Relaxed point defects in Hf6C5N (C2/m)

Each is one defect in a periodic cell, named by the atoms that it adds and removes. Nearby atoms may have rearranged, and its site needn't be the most stable one. Unless it was free, the lattice is the bulk crystal's, which may come from another functional.

Nb in place of one Hf atom (C30Hf35N6Nb), relaxed in r2SCAN:
72
Lattice="0 9.8078 0 -6.6071 -4.9039 -5.3389 -3.7711 0 10.6769" pbc="T T T"
C -6.607 -1.634 -5.336
C -6.607 1.634 -5.336
C -6.605 4.904 -5.331
Hf -5.66 -3.276 -3.995
Hf -5.658 0 -4.011
Hf -5.66 3.276 -3.995
C -7.545 -3.288 -2.65
C -4.721 -1.643 -2.667
N -7.549 0 -2.668
C -4.721 1.643 -2.667
C -7.545 3.288 -2.65
N -4.71 4.904 -2.673
Hf -6.605 -1.645 -1.332
Hf -3.778 0 -1.327
Hf -6.605 1.645 -1.332
Hf -3.778 3.276 -1.338
Nb -6.666 4.904 -1.288
Hf -3.778 6.532 -1.338
C -2.831 -1.634 0.001
C -5.662 0 -0.004
C -2.831 1.634 0.001
C -5.677 3.29 -0.013
C -8.463 4.904 -0.023
C -2.835 4.904 0
C -5.677 6.518 -0.013
Hf -7.55 -3.261 1.334
Hf -4.725 -1.644 1.322
Hf -7.544 0 1.325
Hf -1.88 0 1.333
Hf -4.725 1.644 1.322
Hf -7.55 3.261 1.334
Hf -1.885 3.259 1.334
Hf -4.716 4.904 1.32
Hf -1.885 6.548 1.334
C -9.434 -3.269 2.668
C -6.604 -1.637 2.666
N -3.773 0 2.666
C -6.604 1.637 2.666
C -9.434 3.269 2.668
C -3.773 3.268 2.666
N -6.606 4.904 2.664
C -3.773 6.54 2.666
Hf -8.489 -1.64 4.009
Hf -5.664 0 4.005
Hf -8.489 1.64 4.009
Hf -2.83 1.643 4.002
Hf -5.656 3.264 4.006
Hf -8.496 4.904 4.012
Hf -2.834 4.904 4.008
Hf -5.656 6.543 4.006
Hf -2.83 8.165 4.002
C -7.547 -3.27 5.338
C -4.715 -1.634 5.336
C -7.546 0 5.34
C -4.715 1.634 5.336
C -7.547 3.27 5.338
C -1.885 3.267 5.336
C -4.717 4.904 5.337
C -1.885 6.541 5.336
Hf -6.602 -1.636 6.669
Hf -3.758 0 6.66
Hf -6.602 1.636 6.669
Hf -3.773 3.266 6.669
Hf -6.595 4.904 6.663
Hf -3.773 6.542 6.669
N -5.658 0 8.007
C -5.657 3.266 8.01
N -2.829 4.904 8.006
C -5.657 6.542 8.01
Hf -4.712 1.639 9.346
Hf -4.712 8.169 9.346
Hf -4.717 4.904 9.353
